Relaxed structures: F-43m BeTe(100) on I4/mmm Sr3Ti2O7(001)

2 cells of BeTe(100) on 2 of Sr3Ti2O7(001), with [001] along [1-10]; the film is strained by −2.4% and −2.4% in the plane and +2.1% along its normal. The learned potential PET-MAD placed the film on the substrate, for up to three pairs of terminations. DFT then relaxed up to 6 Å on each side of the interface, with the rest of the substrate held and the rest of the film rigid, and the same atoms of each slab alone.

The interface (14 Be, 28 O, 12 Sr, 14 Te and 8 Ti atoms), relaxed in r2SCAN+rVV10:
76
Lattice="3.896 3.896 0 -3.896 3.896 0 0 0 51.84" pbc="T T F"
O -0.004 3.893 6.82
O 3.892 3.893 6.82
Sr -1.94 1.951 7.02
Sr -1.94 5.848 7.02
Ti -3.891 3.898 8.729
Ti 0.005 3.898 8.729
O -0.001 1.946 8.769
O -1.949 3.894 8.768
O 1.947 3.894 8.768
O -0.001 5.842 8.769
O -0.002 3.894 10.736
O 3.894 3.894 10.736
Sr -1.943 1.949 10.751
Sr -1.943 5.845 10.751
Ti 0 0 12.706
O 0 1.948 12.676
O -1.948 3.896 12.676
Ti 0 3.896 12.706
O 1.948 3.896 12.676
O 0 5.844 12.676
Sr -1.948 1.948 14.474
Sr 1.948 1.948 14.474
O 0 0 14.662
O 0 3.896 14.662
O -1.948 1.948 16.949
O 1.948 1.948 16.949
Sr 0 0 17.137
Sr 0 3.896 17.137
Ti -1.948 1.948 18.906
O 0 1.948 18.935
Ti 1.948 1.948 18.906
O -1.948 3.896 18.935
O 1.948 3.896 18.935
O 0 5.844 18.935
O 1.95 1.95 20.863
Sr -3.893 3.896 20.891
Sr 0.003 3.896 20.892
O 1.944 5.843 20.902
Ti -1.941 1.948 22.791
O -0.025 1.993 22.869
O -1.988 3.874 22.851
O 1.995 3.92 22.855
Ti -1.941 5.844 22.921
O 0.028 5.802 22.884
O 1.931 1.946 24.715
Sr -3.884 3.899 24.712
Sr 0.012 3.896 24.714
O -1.941 1.95 24.963
Be -1.924 1.949 26.462
Te 1.997 3.799 27.649
Te -1.9 3.995 27.651
Be -3.849 3.897 29.111
Be 0.048 3.893 29.111
Te 0.05 1.947 30.54
Te 0.049 5.843 30.538
Be -1.899 1.946 31.97
Be -1.898 5.842 31.97
Te -1.899 3.894 33.404
Te 1.997 3.894 33.404
Be -3.847 3.894 34.844
Be 0.049 3.894 34.844
Te 0.049 1.946 36.285
Te 0.049 5.842 36.285
Be -1.899 1.946 37.725
Be -1.899 5.842 37.725
Te -1.899 3.894 39.165
Te 1.997 3.894 39.165
Be -3.847 3.894 40.605
Be 0.049 3.894 40.605
Te 0.049 1.959 42.016
Te 0.052 5.814 42.073
Be -1.833 2.001 43.565
Be 1.932 2 43.566
Be 0.045 4.309 44.241
Te -2.046 3.947 45.021
Te 2.141 3.95 45.019

The strained slab of F-43m BeTe(100) alone (14 Be and 14 Te atoms), relaxed in r2SCAN+rVV10:
28
Lattice="3.896 3.896 0 -3.896 3.896 0 0 0 30.72" pbc="T T F"
Te 2.056 3.737 6.632
Te -1.84 4.048 6.631
Be -1.459 1.945 7.293
Be -3.791 3.834 8.103
Be 0.105 3.95 8.103
Te 0.042 1.944 9.592
Te 0.074 5.84 9.63
Be -1.893 1.944 11.049
Be -1.869 5.84 11.04
Te -1.899 3.892 12.475
Te 1.997 3.892 12.475
Be -3.847 3.892 13.915
Be 0.049 3.892 13.915
Te 0.049 1.944 15.356
Te 0.049 5.84 15.356
Be -1.899 1.944 16.796
Be -1.899 5.84 16.796
Te -1.899 3.892 18.236
Te 1.997 3.892 18.236
Be -3.847 3.892 19.677
Be 0.049 3.892 19.677
Te 0.048 1.956 21.088
Te 0.051 5.811 21.145
Be -1.834 1.999 22.637
Be 1.931 1.998 22.637
Be 0.045 4.307 23.312
Te -2.047 3.945 24.092
Te 2.141 3.947 24.09

The interface (14 Be, 28 O, 12 Sr, 14 Te and 8 Ti atoms), relaxed in r2SCAN+rVV10:
76
Lattice="3.896 3.896 0 -3.896 3.896 0 0 0 56" pbc="T T F"
O -0.004 3.893 7.356
O 3.892 3.893 7.356
Sr -1.94 1.951 7.556
Sr -1.94 5.848 7.556
O -0.001 1.946 9.304
Ti -3.891 3.898 9.265
O -1.949 3.894 9.304
Ti 0.005 3.898 9.265
O 1.947 3.894 9.304
O -0.001 5.842 9.304
Sr -1.943 1.949 11.287
O -0.002 3.894 11.272
O 3.894 3.894 11.272
Sr -1.943 5.845 11.287
Ti 0 0 13.241
O 0 1.948 13.212
O -1.948 3.896 13.212
Ti 0 3.896 13.241
O 1.948 3.896 13.212
O 0 5.844 13.212
Sr -1.948 1.948 15.01
Sr 1.948 1.948 15.01
O 0 0 15.198
O 0 3.896 15.198
O -1.948 1.948 17.485
O 1.948 1.948 17.485
Sr 0 0 17.673
Sr 0 3.896 17.673
Ti -1.948 1.948 19.442
Ti 1.948 1.948 19.442
O 0 1.948 19.471
O -1.948 3.896 19.471
O 1.948 3.896 19.471
O 0 5.844 19.471
Sr 0.001 0 21.406
Sr 0 3.896 21.406
O -1.934 5.845 21.414
O 1.934 5.845 21.414
O 0 1.924 23.345
Ti -1.949 1.95 23.417
O -1.922 3.897 23.374
O 1.922 3.897 23.374
Ti -1.945 5.846 23.417
O 0 5.872 23.406
Sr 0.001 0.034 25.143
Sr 0.001 3.868 25.144
O -1.894 1.948 25.325
O 1.894 1.948 25.325
Te -0.002 5.853 28.12
Be -1.437 5.857 29.899
Be 1.433 5.857 29.899
Te -1.951 3.909 31.196
Te 1.947 3.909 31.196
Be -0.002 3.883 32.649
Be -0.002 0.039 32.65
Te -0.002 1.962 34.092
Te -0.002 5.857 34.066
Be -1.95 1.961 35.51
Be 1.946 1.962 35.51
Te -1.95 3.909 36.95
Te 1.946 3.909 36.95
Be -0.002 0.013 38.39
Be -0.002 3.909 38.39
Te -0.002 1.962 39.831
Te -0.002 5.858 39.831
Be -1.95 1.961 41.271
Be 1.946 1.962 41.271
Te -1.95 3.909 42.711
Te 1.946 3.909 42.711
Be 0.027 3.909 44.145
Be 3.864 3.911 44.145
Te -0.003 1.961 45.6
Te -0.003 5.859 45.596
Be -1.954 2.488 46.887
Be -1.951 5.326 46.889
Te -1.958 3.905 48.664

The strained slab of F-43m BeTe(100) alone (14 Be and 14 Te atoms), relaxed in r2SCAN+rVV10:
28
Lattice="3.896 3.896 0 -3.896 3.896 0 0 0 33.6" pbc="T T F"
Te -0.001 5.859 6.522
Be -1.433 5.86 8.287
Be 1.431 5.861 8.288
Te -1.949 3.913 9.599
Te 1.947 3.912 9.598
Be -0.001 0.042 11.054
Be -0.001 3.885 11.054
Te -0.002 1.963 12.494
Te -0.001 5.859 12.469
Be -1.95 1.962 13.913
Be 1.946 1.962 13.913
Te -1.95 3.91 15.353
Te 1.946 3.91 15.353
Be -0.002 0.014 16.793
Be -0.002 3.91 16.793
Te -0.002 1.962 18.233
Te -0.002 5.858 18.233
Be -1.95 1.962 19.674
Be 1.946 1.962 19.674
Te -1.95 3.91 21.114
Te 1.946 3.91 21.114
Be 0.027 3.91 22.549
Be 3.864 3.911 22.548
Te -0.003 1.962 24.003
Te -0.003 5.859 23.999
Be -1.954 2.489 25.29
Be -1.951 5.327 25.292
Te -1.959 3.906 27.067
